Relaxed crystal structures

Sc2Pd6B (P4/mmm), relaxed in r2SCAN:
{"group": "P4/mmm", "cell": {"a": 4.175, "c": 7.799}, "sites": [["Sc", "2g", 0, 0, 0.2624], ["Pd", "2e", 0, 0.5, 0.5], ["Pd", "2f", 0, 0.5, 0], ["Pd", "2h", 0.5, 0.5, 0.2629], ["B", "1c", 0.5, 0.5, 0]]}

V2Ir6B (Fm-3m), relaxed in r2SCAN:
{"group": "Fm-3m", "cell": {"a": 7.853}, "sites": [["V", "8c", 0.25, 0.25, 0.25], ["Ir", "24e", 0.2601, 0, 0], ["B", "4a", 0, 0, 0]]}

Nb2Rh6B (Fm-3m), relaxed in r2SCAN:
{"group": "Fm-3m", "cell": {"a": 7.913}, "sites": [["Nb", "8c", 0.25, 0.25, 0.25], ["Rh", "24e", 0.2575, 0, 0], ["B", "4a", 0, 0, 0]]}

Nb2Rh6B (P-3m1), relaxed in r2SCAN:
{"group": "P-3m1", "cell": {"a": 5.646, "c": 4.503}, "sites": [["Nb", "2d", "1/3", "2/3", 0.2318], ["Rh", "6i", 0.8275, 0.1725, 0.2567], ["B", "1a", 0, 0, 0]]}

Nb2Rh6B (P4/mmm), relaxed in r2SCAN:
{"group": "P4/mmm", "cell": {"a": 4.019, "c": 7.742}, "sites": [["Nb", "2g", 0, 0, 0.2654], ["Rh", "2e", 0, 0.5, 0.5], ["Rh", "2f", 0, 0.5, 0], ["Rh", "2h", 0.5, 0.5, 0.2614], ["B", "1c", 0.5, 0.5, 0]]}

Nb2Rh6B (P4/mmm), relaxed in r2SCAN:
{"group": "P4/mmm", "cell": {"a": 5.552, "c": 4.032}, "sites": [["Nb", "2e", 0, 0.5, 0.5], ["Rh", "1b", 0, 0, 0.5], ["Rh", "1d", 0.5, 0.5, 0.5], ["Rh", "4j", 0.2589, 0.2589, 0], ["B", "1a", 0, 0, 0]]}

Nb2Rh6B (R-3m), relaxed in r2SCAN:
{"group": "R-3m", "cell": {"a": 5.612, "c": 27.38}, "sites": [["Nb", "3a", 0, 0, 0], ["Nb", "3b", 0, 0, 0.5], ["Nb", "6c", 0, 0, 0.2452], ["Rh", "9e", 0.5, 0, 0], ["Rh", "9d", 0.5, 0, 0.5], ["Rh", "18h", 0.8251, 0.1749, 0.4187], ["B", "6c", 0, 0, 0.3808]]}

V2Rh6B (Fm-3m), relaxed in r2SCAN:
{"group": "Fm-3m", "cell": {"a": 7.79}, "sites": [["V", "8c", 0.25, 0.25, 0.25], ["Rh", "24e", 0.2594, 0, 0], ["B", "4a", 0, 0, 0]]}

Nb2Rh6B (I4/mmm), relaxed in r2SCAN:
{"group": "I4/mmm", "cell": {"a": 5.576, "c": 15.95}, "sites": [["Nb", "4c", 0, 0.5, 0], ["Nb", "4d", 0, 0.5, 0.25], ["Rh", "2a", 0, 0, 0], ["Rh", "2b", 0, 0, 0.5], ["Rh", "4e", 0, 0, 0.2559], ["Rh", "16m", 0.2577, 0.2577, 0.1244], ["B", "4e", 0, 0, 0.1303]]}

Nb2Rh6B (P63mc), relaxed in r2SCAN:
{"group": "P6_3mc", "cell": {"a": 5.605, "c": 9.12}, "sites": [["Nb", "2a", 0, 0, 0], ["Nb", "2b", "1/3", "2/3", 0.2419], ["Rh", "6c", 0.4945, 0.5055, 0.9896], ["Rh", "6c", 0.8377, 0.1623, 0.2478], ["B", "2b", "1/3", "2/3", 0.6146]]}
